Relaxed point defects in AgIn2Te2Sb (Cm)

Each is one defect in a periodic cell, named by the atoms that it adds and removes. Nearby atoms may have rearranged, and its site needn't be the most stable one. Unless it was free, the lattice is the bulk crystal's, which may come from another functional.

One interstitial Sb atom (Ag8In16Sb9Te16, charge -2, atomic moments summing to 0.5 μB), loosely relaxed in r2SCAN+rVV10:
49
Lattice="-2.7813 -9.1654 5.8622 -2.7813 9.1654 5.8622 -12.4099 0 -5.844" pbc="T T T"
Ag -12.424 0.162 -5.529
In -8.447 0.013 -3.837
Te -11.154 0.103 -3.112
In -11.73 -2.305 -1.875
In -11.985 3.364 -1.486
Te -6.951 0.046 -1.405
Ag -7.736 -2.232 -0.071
Ag -7.604 2.372 -0.083
Sb -10.362 -2.308 0.531
Sb -2.739 0.067 0.502
Sb -10.251 2.396 0.517
Sb -10.298 6.916 0.73
Te -13.777 -5.512 1.744
In -11.06 -4.69 1.819
In -3.487 -2.272 1.818
In -11.166 0.077 1.786
In -3.627 2.329 1.857
Sb -14.405 -2.614 2.003
In -10.95 4.584 2.133
Te -6.32 -2.312 2.349
Te -13.912 0.363 2.28
Te -13.847 4.589 2.413
Te -6.419 2.317 2.452
In -7.078 -4.573 3.983
In -7.037 -0.082 4.005
In -6.936 4.72 4.002
In -6.976 9.004 3.998
In -14.561 2.382 4.116
Te -2.128 -2.313 4.281
Te -9.803 -0.122 4.306
Te -2.187 2.352 4.275
Te -9.845 -4.489 4.381
Te -9.67 4.567 4.618
In -15.033 -2.875 4.733
Te -2.573 6.972 4.669
Ag -2.967 -4.743 5.269
Ag -2.758 0.046 5.62
Ag -10.32 2.135 5.748
Ag -2.897 4.479 5.87
Ag -10.429 -2.27 6.012
Sb -5.491 -4.668 6.238
Sb -5.41 0.007 6.229
Sb -12.948 2.16 6.373
Sb -5.542 4.525 6.398
In -4.935 -2.345 7.721
In -6.378 2.187 7.652
Te -8.814 -2.299 8.261
Te -9.164 2.214 8.294
Te -4.934 2.04 10.064

Te in place of one In atom (Ag8In15Sb8Te17, charge +1), loosely relaxed in r2SCAN+rVV10:
48
Lattice="-2.7813 -9.1654 5.8622 -2.7813 9.1654 5.8622 -12.4099 0 -5.844" pbc="T T T"
Te -11.624 0 -3.346
In -4.097 -0.001 -1.871
In -11.875 -2.294 -1.753
In -11.873 2.293 -1.752
Te -6.897 0 -1.496
Te -14.489 -6.868 -1.428
Te -14.486 6.862 -1.427
Ag -7.618 -2.27 -0.086
Ag -7.618 2.268 -0.082
Sb -10.26 -2.316 0.508
Sb -2.679 -0.002 0.496
Sb -10.26 2.319 0.51
In -11.06 -4.602 1.933
In -3.47 -2.28 1.922
In -11.026 0.001 1.896
In -3.469 2.276 1.924
In -11.063 4.604 1.938
Te -6.305 -2.273 2.377
Te -13.857 -0.004 2.377
Te -6.304 2.27 2.38
Te -13.871 -4.601 2.462
Te -13.875 4.598 2.462
In -6.91 -4.563 4.046
In -14.51 -2.263 4.027
In -6.908 -0.002 4.048
In -14.513 2.257 4.024
In -6.911 4.562 4.044
Te -9.687 -4.619 4.402
Te -9.68 -0.004 4.381
Te -9.688 4.611 4.406
Te -2.225 -2.35 4.458
Te -2.223 2.345 4.459
Ag -10.201 -2.303 5.774
Ag -2.797 -0.003 5.767
Ag -10.202 2.292 5.775
Ag -2.798 -4.64 5.861
Ag -2.8 4.635 5.86
Sb -12.857 -2.317 6.32
Sb -12.857 2.316 6.315
Sb -5.434 -4.611 6.392
Sb -5.421 -0.002 6.391
Sb -5.435 4.607 6.392
Te -13.932 0.001 7.696
In -6.184 -2.306 7.77
In -6.187 2.301 7.769
Te -9.013 -2.313 8.278
Te -9.014 2.311 8.278
Ag -5.613 -0.003 11.542

Sb in place of one Ag atom (Ag7In16Sb9Te16, charge +3, atomic moments summing to 0.6 μB), relaxed in r2SCAN+rVV10:
48
Lattice="-2.7813 -9.1654 5.8622 -2.7813 9.1654 5.8622 -12.4099 0 -5.844" pbc="T T T"
Te -11.05 0 -3.218
In -11.76 -2.444 -1.706
In -11.762 2.446 -1.706
Te -6.884 -0.001 -1.419
Ag -7.559 -2.291 -0.062
Ag -7.56 2.289 -0.062
Sb -2.741 0 0.512
Sb -10.253 -6.855 0.561
Sb -10.183 -2.282 0.554
Sb -10.183 2.281 0.553
Sb -10.254 6.853 0.562
In -11.028 -4.556 1.944
In -3.419 -2.421 1.931
In -11.045 -0.001 1.921
In -3.421 2.42 1.93
In -11.029 4.553 1.946
Te -6.366 -6.838 2.357
Te -13.866 -4.538 2.435
Te -6.233 -2.266 2.378
Te -13.886 0 2.402
Te -6.234 2.264 2.377
Te -13.867 4.537 2.436
Te -6.366 6.836 2.357
In -6.973 -4.54 4.009
In -6.936 -0.001 4.02
In -6.972 4.538 4.009
In -14.467 -2.25 4.068
In -14.47 2.249 4.069
Te -2.16 -6.706 4.3
Te -2.158 6.702 4.299
Te -9.721 -4.579 4.432
Te -2.118 -2.276 4.418
Te -9.699 -0.001 4.396
Te -2.12 2.275 4.417
Te -9.719 4.577 4.432
Ag -10.432 -2.272 5.729
Ag -10.432 2.27 5.729
Sb -17.87 -0.002 5.8
Ag -2.8 -0.001 5.805
Ag -2.781 -4.52 5.854
Ag -2.782 4.518 5.856
Sb -5.423 -4.536 6.319
Sb -5.424 4.534 6.32
Sb -5.431 -0.001 6.36
In -6.387 -2.273 7.642
In -6.389 2.271 7.642
In -13.754 -0.001 7.789
In -9.712 0 9.757

Ag in place of one Te atom (Ag9In16Sb8Te15, charge +1), relaxed in r2SCAN+rVV10:
48
Lattice="-2.7813 -9.1654 5.8622 -2.7813 9.1654 5.8622 -12.4099 0 -5.844" pbc="T T T"
In -8.101 -0.004 -3.758
Te -11.015 -0.003 -3.603
In -11.727 -2.24 -1.941
In -11.729 2.236 -1.942
In -4.642 -0.006 -1.778
Ag -7.31 -0.002 -1.113
Ag -7.633 -2.545 0.092
Ag -7.638 2.541 0.099
Sb -2.729 -0.005 0.299
Sb -10.259 -2.214 0.43
Sb -10.263 2.207 0.434
In -11.001 -4.55 1.842
In -3.369 -2.247 1.833
In -3.37 2.243 1.827
In -11.002 4.543 1.845
In -11.067 -0.005 1.949
Te -6.357 -6.936 2.441
Te -13.817 -4.523 2.441
Te -6.2 -2.259 2.402
Te -13.892 -0.004 2.421
Te -6.199 2.25 2.403
Te -13.818 4.517 2.443
Te -6.357 6.925 2.439
In -6.871 -4.594 4.02
In -6.87 4.585 4.022
In -14.545 -2.255 4.123
In -6.918 -0.004 4.073
In -14.546 2.248 4.121
Te -9.657 -4.578 4.337
Te -2.076 -2.269 4.345
Te -2.078 2.262 4.34
Te -9.657 4.566 4.34
Te -2.138 -6.781 4.433
Te -9.697 -0.004 4.41
Te -2.137 6.771 4.434
Ag -10.334 -2.325 5.782
Ag -2.776 -0.002 5.771
Ag -10.333 2.314 5.786
Ag -2.783 -4.481 5.858
Ag -2.784 4.47 5.86
Sb -5.433 -4.538 6.396
Sb -12.96 -2.276 6.433
Sb -5.41 -0.001 6.414
Sb -12.959 2.268 6.431
Sb -5.434 4.535 6.399
In -6.297 -2.266 7.812
In -6.299 2.262 7.812
Ag -5.6 -0.006 11.43

Ag in place of one Te atom (Ag9In16Sb8Te15, charge +3), loosely relaxed in r2SCAN+rVV10:
48
Lattice="-2.7813 -9.1654 5.8622 -2.7813 9.1654 5.8622 -12.4099 0 -5.844" pbc="T T T"
Te -11.163 -0.001 -3.379
In -11.882 -2.425 -1.867
In -11.883 2.424 -1.87
Ag -9.265 0 -1.051
Ag -15.092 -4.584 -0.025
Ag -7.801 -2.409 0.025
Ag -7.803 2.409 0.024
Ag -15.091 4.585 -0.025
Sb -10.412 -2.218 0.5
Sb -10.414 2.219 0.497
Sb -2.613 0 0.755
In -10.979 -4.611 1.945
In -3.501 -2.411 1.879
In -3.503 2.412 1.878
In -10.979 4.612 1.943
In -11.173 0.001 2.047
Te -13.807 -4.51 2.417
Te -6.306 -2.272 2.358
Te -13.971 0 2.403
Te -6.308 2.274 2.356
Te -13.808 4.509 2.419
In -6.869 -4.566 4.045
In -6.895 0.001 4.038
In -6.868 4.568 4.044
In -14.535 -2.257 4.087
In -14.535 2.257 4.089
Te -2.106 -6.868 4.427
Te -9.649 -4.649 4.418
Te -2.199 -2.301 4.381
Te -9.669 0.001 4.412
Te -2.2 2.303 4.38
Te -9.649 4.651 4.417
Te -2.105 6.87 4.426
Ag -10.309 -2.312 5.744
Ag -2.793 0.001 5.739
Ag -10.308 2.314 5.743
Sb -5.326 -4.563 6.343
Sb -5.325 4.563 6.343
Sb -12.934 -2.294 6.399
Sb -5.406 0 6.375
Sb -12.934 2.295 6.401
In -14.012 0 7.557
In -6.158 -2.307 7.75
In -6.159 2.308 7.75
Te -9.011 -2.304 8.234
Te -9.011 2.306 8.235
In -8.937 0.001 9.87
Ag -5.611 0 11.602

Ag in place of one Te atom (Ag9In16Sb8Te15, charge -1), relaxed in r2SCAN+rVV10:
48
Lattice="-2.7813 -9.1654 5.8622 -2.7813 9.1654 5.8622 -12.4099 0 -5.844" pbc="T T T"
Te -11.375 0.001 -3.767
In -8.442 0.003 -3.44
In -11.733 -2.211 -1.984
In -11.733 2.212 -1.983
Te -14.483 -2.307 -1.443
Te -14.484 2.308 -1.441
In -5.315 -0.005 -1.163
Ag -8.229 0.003 -0.775
Ag -7.494 -2.568 0.01
Ag -7.495 2.573 0.011
Sb -2.743 0.001 0.227
Sb -10.178 -2.182 0.367
Sb -10.179 2.184 0.368
In -10.888 -4.616 1.743
In -10.887 4.619 1.745
In -3.262 -2.209 1.833
In -3.261 2.209 1.834
In -11.036 0 1.938
Te -13.739 -4.547 2.411
Te -6.131 -2.288 2.398
Te -13.868 0 2.388
Te -6.131 2.285 2.397
Te -13.738 4.548 2.411
Te -6.414 -7.048 2.569
Te -6.413 7.046 2.569
In -6.842 -4.641 3.985
In -6.903 -0.002 4.004
In -6.841 4.638 3.985
In -14.504 -2.284 4.089
In -14.504 2.285 4.088
Te -2.11 -6.779 4.331
Te -9.64 -4.455 4.311
Te -9.639 4.458 4.312
Te -2.111 6.78 4.332
Te -9.675 0 4.407
Ag -2.818 0 5.758
Ag -2.791 -4.554 5.874
Ag -10.388 -2.269 5.916
Ag -10.388 2.271 5.915
Ag -2.791 4.555 5.875
Sb -5.453 -4.529 6.395
Sb -5.47 0 6.392
Sb -5.453 4.529 6.395
Sb -13.048 -2.078 6.456
Sb -13.048 2.082 6.456
In -6.409 -2.275 7.772
In -6.41 2.275 7.772
Ag -5.693 0.001 11.254

Ag in place of one Te atom (Ag9In16Sb8Te15, charge -3), relaxed in r2SCAN+rVV10:
48
Lattice="-2.7813 -9.1654 5.8622 -2.7813 9.1654 5.8622 -12.4099 0 -5.844" pbc="T T T"
Ag -12.068 -0.001 -3.847
In -9.254 -0.001 -3.316
In -11.663 -2.1 -2.224
In -11.664 2.098 -2.225
Te -14.419 -6.713 -1.486
Te -6.932 -0.002 -1.54
Te -14.42 6.714 -1.485
In -4.128 0 -1.43
Te -14.44 -2.379 -1.301
Te -14.44 2.379 -1.301
Ag -7.618 -2.269 -0.087
Ag -7.617 2.265 -0.088
Ag -15.217 -4.586 0.151
Ag -15.214 4.586 0.153
Sb -10.312 -2.297 0.323
Sb -10.311 2.293 0.321
Sb -10.418 -7.196 0.788
Sb -2.264 0 0.788
Sb -10.416 7.194 0.789
In -10.984 -4.617 1.745
In -10.98 4.613 1.742
In -10.999 -0.001 1.781
In -3.37 -2.275 2.079
In -3.372 2.273 2.079
Te -6.264 -2.273 2.402
Te -13.848 -0.001 2.398
Te -6.266 2.269 2.403
Te -6.3 -6.92 2.469
Te -13.768 -4.465 2.506
Te -13.764 4.464 2.506
Te -6.3 6.919 2.469
In -6.995 -4.589 4.04
In -6.995 4.588 4.039
In -7.001 -0.002 4.069
In -14.354 -2.232 4.151
In -14.354 2.232 4.151
Te -9.777 -4.517 4.382
Te -9.789 -0.001 4.379
Te -9.777 4.513 4.382
Ag -2.819 0 5.738
Ag -10.579 -2.26 5.884
Ag -10.58 2.257 5.885
Sb -5.476 -4.639 6.383
Sb -5.463 -0.001 6.409
Sb -5.474 4.637 6.382
In -6.277 -2.342 7.774
In -6.277 2.341 7.774
Ag -5.571 0.001 10.928

Ag in place of one Te atom (Ag9In16Sb8Te15, charge +2, atomic moments summing to 0.5 μB), relaxed in r2SCAN+rVV10:
48
Lattice="-2.7813 -9.1654 5.8622 -2.7813 9.1654 5.8622 -12.4099 0 -5.844" pbc="T T T"
Te -11.198 0.001 -3.614
In -8.292 0 -3.504
In -11.827 -2.273 -1.972
In -11.827 2.274 -1.971
Ag -8.818 0.001 -0.762
Ag -15.086 -4.567 0.042
Ag -7.759 -2.501 0.001
Ag -7.759 2.503 0
Ag -15.085 4.568 0.042
Sb -10.397 -2.197 0.435
Sb -10.396 2.197 0.436
Sb -2.663 -0.001 0.717
In -10.978 -4.631 1.821
In -10.977 4.631 1.822
In -3.492 -2.408 1.901
In -3.491 2.407 1.9
In -11.153 0 2.017
Te -6.307 -2.283 2.351
Te -13.964 0 2.394
Te -6.307 2.284 2.35
Te -13.788 -4.504 2.48
Te -13.787 4.504 2.48
In -6.912 -4.578 4.036
In -6.914 0.001 4.027
In -6.91 4.579 4.036
In -14.534 -2.219 4.144
In -14.534 2.22 4.144
Te -9.693 -4.572 4.348
Te -9.692 4.574 4.349
Te -2.126 -6.826 4.395
Te -2.151 -2.316 4.381
Te -9.687 0.001 4.408
Te -2.151 2.317 4.381
Te -2.126 6.828 4.396
Ag -10.429 -2.302 5.739
Ag -2.793 0.001 5.716
Ag -10.429 2.304 5.739
Sb -5.343 -4.576 6.317
Sb -5.342 4.577 6.318
Sb -5.412 0.001 6.363
Sb -13.01 -2.135 6.495
Sb -13.01 2.136 6.495
In -6.179 -2.319 7.728
In -6.179 2.32 7.727
Te -9.042 -2.306 8.203
Te -9.042 2.307 8.204
In -9.023 0.001 9.847
Ag -5.692 0.001 11.446

Ag in place of one Te atom (Ag9In16Sb8Te15, charge -2, atomic moments summing to 0.5 μB), relaxed in r2SCAN+rVV10:
48
Lattice="-2.7813 -9.1654 5.8622 -2.7813 9.1654 5.8622 -12.4099 0 -5.844" pbc="T T T"
Te -11.403 0.002 -3.75
In -8.439 0.001 -3.505
In -11.719 -2.213 -1.938
In -11.72 2.214 -1.938
Te -14.481 -2.325 -1.408
Te -14.481 2.324 -1.408
Ag -8.475 0.001 -0.846
In -5.678 0.003 -0.667
Ag -7.293 -2.39 -0.17
Ag -7.296 2.392 -0.169
Sb -2.904 0 0.199
Sb -10.077 -2.215 0.359
Sb -10.079 2.216 0.36
In -10.87 -4.624 1.745
In -10.871 4.625 1.744
In -3.305 -2.191 1.879
In -10.971 0 1.885
In -3.306 2.192 1.879
Te -13.728 -4.563 2.405
Te -6.178 -2.322 2.429
Te -13.812 0 2.384
Te -6.179 2.323 2.429
Te -13.728 4.563 2.404
Te -6.352 -7.051 2.546
Te -6.353 7.051 2.546
In -6.841 -4.685 3.988
In -6.893 0 4.015
In -6.842 4.687 3.988
In -14.505 -2.288 4.064
In -14.504 2.288 4.064
Te -9.639 -4.447 4.311
Te -9.64 4.448 4.31
Te -9.672 0.001 4.397
Ag -2.797 0 5.778
Ag -2.785 -4.614 5.867
Ag -10.367 -2.268 5.929
Ag -10.366 2.27 5.929
Ag -2.785 4.614 5.867
Sb -5.442 -4.585 6.394
Sb -13.039 -2.085 6.422
Sb -5.45 0 6.397
Sb -13.038 2.087 6.422
Sb -5.442 4.585 6.393
In -6.401 -2.31 7.722
In -6.4 2.31 7.722
Te -4.897 -2.339 10.17
Te -4.897 2.34 10.17
Ag -5.802 0.001 11.307

Ag in place of one Te atom (Ag9In16Sb8Te15, charge -4, atomic moments summing to 0.5 μB), relaxed in r2SCAN+rVV10:
48
Lattice="-2.7813 -9.1654 5.8622 -2.7813 9.1654 5.8622 -12.4099 0 -5.844" pbc="T T T"
Ag -12.015 -0.002 -3.873
In -9.301 -0.001 -3.787
In -11.702 -1.943 -2.062
In -11.703 1.941 -2.063
Te -7.234 -0.001 -1.738
Te -14.406 -6.676 -1.561
Te -14.406 6.676 -1.561
Te -14.497 -2.396 -1.239
In -4.381 -0.003 -1.237
Te -14.497 2.394 -1.241
Ag -7.652 -2.198 -0.095
Ag -7.651 2.196 -0.096
Ag -15.244 -4.647 0.175
Ag -15.244 4.646 0.172
Sb -10.322 -2.313 0.444
Sb -10.322 2.311 0.443
Sb -2.116 -0.001 0.738
In -11.016 -4.642 1.812
In -11.016 4.64 1.811
In -10.989 -0.001 1.876
In -3.309 -2.206 2.079
In -3.309 2.204 2.077
Te -6.235 -2.255 2.373
Te -13.846 0 2.427
Te -6.235 2.253 2.372
Te -6.314 -6.955 2.504
Te -13.798 -4.62 2.528
Te -13.798 4.619 2.526
Te -6.314 6.952 2.503
In -6.959 -4.599 4.002
In -6.965 -0.001 4.045
In -6.96 4.597 4.002
In -14.34 -2.323 4.075
In -14.34 2.323 4.075
Te -9.739 -4.576 4.41
Te -9.739 -0.001 4.448
Te -9.74 4.574 4.41
Ag -2.829 0 5.787
Ag -10.487 -2.307 5.885
Ag -10.486 2.305 5.886
Sb -5.505 -4.662 6.386
Sb -5.483 -0.002 6.415
Sb -5.505 4.66 6.385
Sb -13.131 -2.044 6.542
Sb -13.132 2.042 6.542
In -6.317 -2.353 7.745
In -6.317 2.351 7.745
Ag -5.306 0 10.948

Ag in place of one Sb atom (Ag9In16Sb7Te16, charge +2), relaxed in r2SCAN+rVV10:
48
Lattice="-2.7813 -9.1654 5.8622 -2.7813 9.1654 5.8622 -12.4099 0 -5.844" pbc="T T T"
Te -11.109 0.002 -3.421
In -11.78 -2.26 -1.758
In -4.172 0.002 -1.813
In -11.778 2.263 -1.757
Te -6.937 0 -1.462
Ag -14.873 0.002 -0.139
Ag -7.633 -2.259 -0.043
Ag -7.632 2.26 -0.043
Sb -2.639 0.001 0.507
Sb -10.263 -2.312 0.57
Sb -10.261 2.315 0.571
In -11.065 -4.615 1.946
In -3.498 -2.292 1.888
In -11.017 0.001 1.939
In -3.497 2.294 1.887
In -11.065 4.618 1.948
Te -13.897 -4.641 2.42
Te -6.304 -2.264 2.442
Te -13.908 0.001 2.438
Te -6.304 2.266 2.443
Te -13.897 4.643 2.42
In -6.952 -4.61 3.998
In -14.527 -2.326 4.039
In -14.525 2.328 4.038
In -6.951 4.611 4
In -6.908 0.002 4.139
Te -9.71 -4.623 4.435
Te -2.193 -2.358 4.401
Te -2.192 2.362 4.401
Te -9.709 4.625 4.436
Te -9.694 0.001 4.47
Ag -2.747 -4.671 5.786
Ag -10.402 -2.32 5.762
Ag -10.401 2.321 5.763
Ag -2.748 4.674 5.786
Sb -5.397 -4.599 6.302
Sb -5.398 4.601 6.304
Sb -13.026 -2.291 6.376
Ag -5.277 -0.001 6.386
Sb -13.025 2.293 6.375
In -6.258 -2.337 7.721
In -6.256 2.337 7.72
In -13.842 0.001 7.766
Te -9.063 -2.249 8.211
Te -9.061 2.25 8.211
Te -4.918 -2.218 10.179
Te -4.916 2.223 10.178
Ag -5.558 0.004 11.686

Ag in place of one Sb atom (Ag9In16Sb7Te16, charge -2), relaxed in r2SCAN+rVV10:
48
Lattice="-2.7813 -9.1654 5.8622 -2.7813 9.1654 5.8622 -12.4099 0 -5.844" pbc="T T T"
Te -11.127 0 -3.44
In -4.095 0 -1.908
In -11.769 -2.32 -1.782
In -11.769 2.32 -1.782
Te -6.878 -0.001 -1.424
Ag -14.607 0 -0.478
Ag -7.581 -2.274 0.074
Ag -7.581 2.273 0.073
Sb -2.693 0 0.514
Sb -10.28 -2.216 0.564
Sb -10.28 2.216 0.565
In -11.015 -4.569 1.922
In -3.679 -2.248 1.85
In -3.679 2.248 1.85
In -11.014 4.569 1.923
In -11.26 0 2.066
Te -14.204 0 2.342
Te -13.859 -4.551 2.454
Te -13.859 4.551 2.454
Te -6.378 -2.125 2.621
Te -6.378 2.126 2.621
In -6.869 -4.612 3.927
In -6.868 4.612 3.926
In -14.656 -2.288 4.115
In -14.656 2.288 4.115
Te -2.178 -2.451 4.319
Te -9.666 0 4.348
Te -2.177 2.45 4.319
Te -2.226 -6.815 4.393
Te -9.663 -4.637 4.42
Te -9.662 4.637 4.42
Te -2.226 6.815 4.393
In -6.834 0 5.182
Ag -10.375 -2.267 5.755
Ag -10.375 2.268 5.755
Ag -2.891 -4.62 5.926
Ag -2.891 4.62 5.925
Sb -5.543 -4.693 6.36
Sb -13.023 -2.282 6.379
Sb -13.023 2.282 6.379
Sb -5.543 4.693 6.36
Ag -4.493 0 6.988
In -5.999 -2.172 7.485
In -5.999 2.172 7.485
In -13.825 0 7.82
Te -8.919 -2.256 8.175
Te -8.919 2.257 8.175
Ag -5.591 0.001 11.619

Ag in place of one Sb atom (Ag9In16Sb7Te16, charge +1, atomic moments summing to 0.6 μB), relaxed in r2SCAN+rVV10:
48
Lattice="-2.7813 -9.1654 5.8622 -2.7813 9.1654 5.8622 -12.4099 0 -5.844" pbc="T T T"
Te -11.116 0.001 -3.432
In -11.799 -2.265 -1.771
In -4.153 0.002 -1.828
In -11.798 2.265 -1.769
Te -6.928 0.002 -1.468
Ag -7.648 -2.279 -0.096
Ag -14.854 0.002 -0.139
Ag -7.647 2.281 -0.095
Sb -10.275 -2.298 0.547
Sb -2.665 0.001 0.522
Sb -10.274 2.3 0.549
In -11.062 -4.6 1.934
In -3.542 -2.316 1.865
In -3.539 2.32 1.864
In -11.061 4.602 1.935
In -11.028 0.001 1.951
Te -13.895 -4.622 2.441
Te -6.343 -2.295 2.374
Te -13.911 0 2.45
Te -6.341 2.3 2.374
Te -13.895 4.622 2.439
In -6.928 -4.594 3.99
In -6.928 4.598 3.99
In -14.541 -2.316 4.068
In -6.857 0.002 4.14
In -14.542 2.316 4.067
Te -2.134 -6.894 4.398
Te -9.698 -4.596 4.41
Te -2.211 -2.354 4.385
Te -9.685 0 4.433
Te -2.209 2.358 4.386
Te -9.698 4.596 4.412
Te -2.133 6.897 4.397
Ag -2.784 -4.632 5.827
Ag -10.386 -2.298 5.78
Ag -10.385 2.297 5.782
Ag -2.787 4.636 5.826
Sb -5.427 -4.542 6.336
Ag -5.24 0.001 6.349
Sb -5.429 4.546 6.337
Sb -13.016 -2.293 6.386
Sb -13.017 2.295 6.385
In -6.176 -2.197 7.745
In -6.176 2.199 7.744
In -13.84 0.001 7.771
Te -9.015 -2.25 8.226
Te -9.014 2.254 8.228
Ag -5.582 0.001 11.676

Ag in place of one Sb atom (Ag9In16Sb7Te16, charge -1, atomic moments summing to 0.5 μB), relaxed in r2SCAN+rVV10:
48
Lattice="-2.7813 -9.1654 5.8622 -2.7813 9.1654 5.8622 -12.4099 0 -5.844" pbc="T T T"
Te -11.108 0 -3.417
In -4.128 0 -1.875
In -11.767 -2.309 -1.773
In -11.767 2.308 -1.772
Te -6.903 0.001 -1.435
Ag -14.673 -0.001 -0.447
Ag -7.609 -2.277 0.009
Ag -7.611 2.279 0.007
Sb -2.687 0 0.513
Sb -10.282 -2.227 0.571
Sb -10.283 2.228 0.571
In -3.626 -2.304 1.817
In -3.629 2.303 1.819
In -11.019 -4.581 1.909
In -11.018 4.581 1.908
In -11.247 0.001 2.039
Te -14.216 -0.001 2.338
Te -13.856 -4.563 2.467
Te -6.355 -2.177 2.509
Te -6.358 2.178 2.509
Te -13.855 4.562 2.466
In -6.887 -4.574 3.942
In -6.888 4.576 3.942
In -14.612 -2.292 4.111
In -14.612 2.291 4.11
Te -2.18 -2.437 4.31
Te -2.181 2.435 4.31
Te -9.672 -4.628 4.403
Te -9.683 0 4.351
Te -9.672 4.628 4.405
Te -2.175 -6.811 4.512
Te -2.175 6.812 4.513
In -6.774 0.001 4.79
Ag -10.352 -2.278 5.748
Ag -10.353 2.277 5.749
Ag -2.878 -4.571 5.939
Ag -2.877 4.571 5.939
Sb -5.523 -4.565 6.367
Sb -12.996 -2.276 6.378
Sb -12.997 2.277 6.378
Sb -5.522 4.564 6.364
Ag -4.634 -0.001 6.908
In -6.059 -2.139 7.727
In -6.06 2.138 7.725
In -13.82 0.001 7.805
Te -8.955 -2.256 8.204
Te -8.955 2.256 8.205
Ag -5.589 0.001 11.673

Ag in place of one Sb atom (Ag9In16Sb7Te16, charge -3, atomic moments summing to 0.5 μB), relaxed in r2SCAN+rVV10:
48
Lattice="-2.7813 -9.1654 5.8622 -2.7813 9.1654 5.8622 -12.4099 0 -5.844" pbc="T T T"
Te -11.099 0 -3.423
In -4.167 0 -1.835
In -11.705 -2.315 -1.746
In -11.704 2.315 -1.746
Te -6.953 0 -1.42
Ag -14.789 0 -0.721
Ag -7.662 -2.324 -0.009
Ag -7.662 2.325 -0.009
Sb -2.694 0 0.537
Sb -10.307 -2.106 0.646
Sb -10.307 2.108 0.647
In -10.968 -4.553 1.835
In -3.592 -2.336 1.796
In -3.592 2.336 1.796
In -10.97 4.554 1.835
Te -14.406 0 2.196
In -11.316 0 2.439
Te -13.806 -4.541 2.483
Te -6.33 -2.226 2.474
Te -6.331 2.225 2.474
Te -13.809 4.541 2.483
In -6.894 -4.568 4.005
In -6.894 4.568 4.004
In -14.691 -2.233 4.059
In -14.692 2.233 4.061
Te -2.108 -2.499 4.277
Te -2.107 2.499 4.276
Te -9.702 -4.587 4.385
Te -9.702 4.588 4.385
Te -2.24 -6.784 4.499
Te -9.264 0 4.485
Te -2.239 6.784 4.498
In -6.366 0 4.772
Ag -10.341 -2.203 5.758
Ag -10.342 2.203 5.758
Ag -2.915 -4.561 5.995
Ag -2.916 4.561 5.994
Sb -13.013 -2.255 6.31
Sb -13.013 2.255 6.31
Sb -5.562 -4.498 6.431
Sb -5.563 4.498 6.431
Ag -4.566 0 6.817
In -6.144 -1.992 7.659
In -6.144 1.992 7.659
In -13.817 0 7.787
Te -9.039 -2.28 8.273
Te -9.039 2.281 8.273
Ag -5.594 -0.001 11.653

Ag in place of one In atom (Ag9In15Sb8Te16, charge -2), relaxed in r2SCAN+rVV10:
48
Lattice="-2.7813 -9.1654 5.8622 -2.7813 9.1654 5.8622 -12.4099 0 -5.844" pbc="T T T"
In -8.248 -0.004 -3.776
Te -11.122 -0.004 -3.456
In -11.769 -2.27 -1.786
In -11.77 2.264 -1.787
Te -6.82 -0.002 -1.413
Ag -7.605 -2.255 -0.065
Ag -7.604 2.256 -0.071
Ag -0.098 0.003 -0.034
Sb -2.761 -0.003 0.34
Sb -10.243 -2.306 0.541
Sb -10.242 2.297 0.539
In -11.028 -4.623 1.913
In -3.4 -2.191 1.883
In -11.036 -0.004 1.933
In -3.402 2.184 1.884
In -11.027 4.615 1.911
Te -13.867 -4.598 2.442
Te -6.259 -2.297 2.414
Te -13.874 -0.001 2.424
Te -6.261 2.294 2.412
Te -13.865 4.595 2.44
In -6.886 -4.634 4.007
In -6.917 -0.001 4.025
In -6.887 4.63 4.008
In -14.553 -2.291 4.084
In -14.551 2.29 4.085
Te -9.679 -4.603 4.397
Te -2.128 -2.31 4.437
Te -9.699 0.002 4.427
Te -2.128 2.309 4.436
Te -9.68 4.604 4.396
Ag -2.794 -4.623 5.812
Ag -10.362 -2.327 5.814
Ag -2.822 0 5.803
Ag -10.364 2.33 5.815
Ag -2.791 4.625 5.809
Sb -5.438 -4.625 6.39
Sb -13.018 -2.239 6.402
Sb -5.465 -0.002 6.397
Sb -13.018 2.232 6.404
Sb -5.435 4.617 6.389
In -6.305 -2.335 7.733
In -6.305 2.33 7.736
Te -9.068 -2.286 8.265
Te -9.067 2.281 8.266
Ag -9.705 -0.004 9.753
Te -4.917 -2.263 10.237
Te -4.915 2.265 10.239

Ag in place of one In atom (Ag9In15Sb8Te16, charge -1, atomic moments summing to 0.6 μB), relaxed in r2SCAN+rVV10:
48
Lattice="-2.7813 -9.1654 5.8622 -2.7813 9.1654 5.8622 -12.4099 0 -5.844" pbc="T T T"
In -8.227 -0.002 -3.777
Te -11.131 -0.002 -3.45
In -11.785 -2.28 -1.785
In -11.785 2.276 -1.787
Te -6.791 -0.003 -1.381
Ag -7.627 -2.252 -0.06
Ag -7.628 2.246 -0.063
Sb -2.758 0 0.315
Sb -10.257 -2.306 0.54
Sb -10.257 2.302 0.539
In -3.455 -2.226 1.847
In -3.456 2.226 1.848
In -11.037 -4.607 1.945
In -11.037 -0.002 1.938
In -11.036 4.604 1.945
Te -6.255 -6.851 2.415
Te -13.875 -4.582 2.443
Te -6.286 -2.284 2.413
Te -13.873 -0.001 2.428
Te -6.287 2.281 2.411
Te -13.874 4.58 2.443
Te -6.255 6.846 2.416
In -6.889 -4.607 4.02
In -6.923 -0.002 4.049
In -6.89 4.602 4.019
In -14.541 -2.281 4.096
In -14.54 2.278 4.096
Te -2.128 -6.878 4.381
Te -9.68 -4.615 4.427
Te -2.155 -2.29 4.38
Te -9.707 -0.002 4.438
Te -2.154 2.287 4.38
Te -9.681 4.611 4.427
Te -2.128 6.877 4.38
Ag -2.768 -4.594 5.803
Ag -10.369 -2.323 5.83
Ag -2.803 -0.001 5.806
Ag -10.37 2.319 5.829
Ag -2.768 4.593 5.802
Sb -5.413 -4.608 6.377
Sb -13.018 -2.255 6.425
Sb -5.444 -0.001 6.401
Sb -13.019 2.253 6.426
Sb -5.414 4.606 6.377
In -6.274 -2.33 7.737
In -6.274 2.328 7.737
Ag -9.691 -0.001 9.66
Ag -5.622 0 11.65
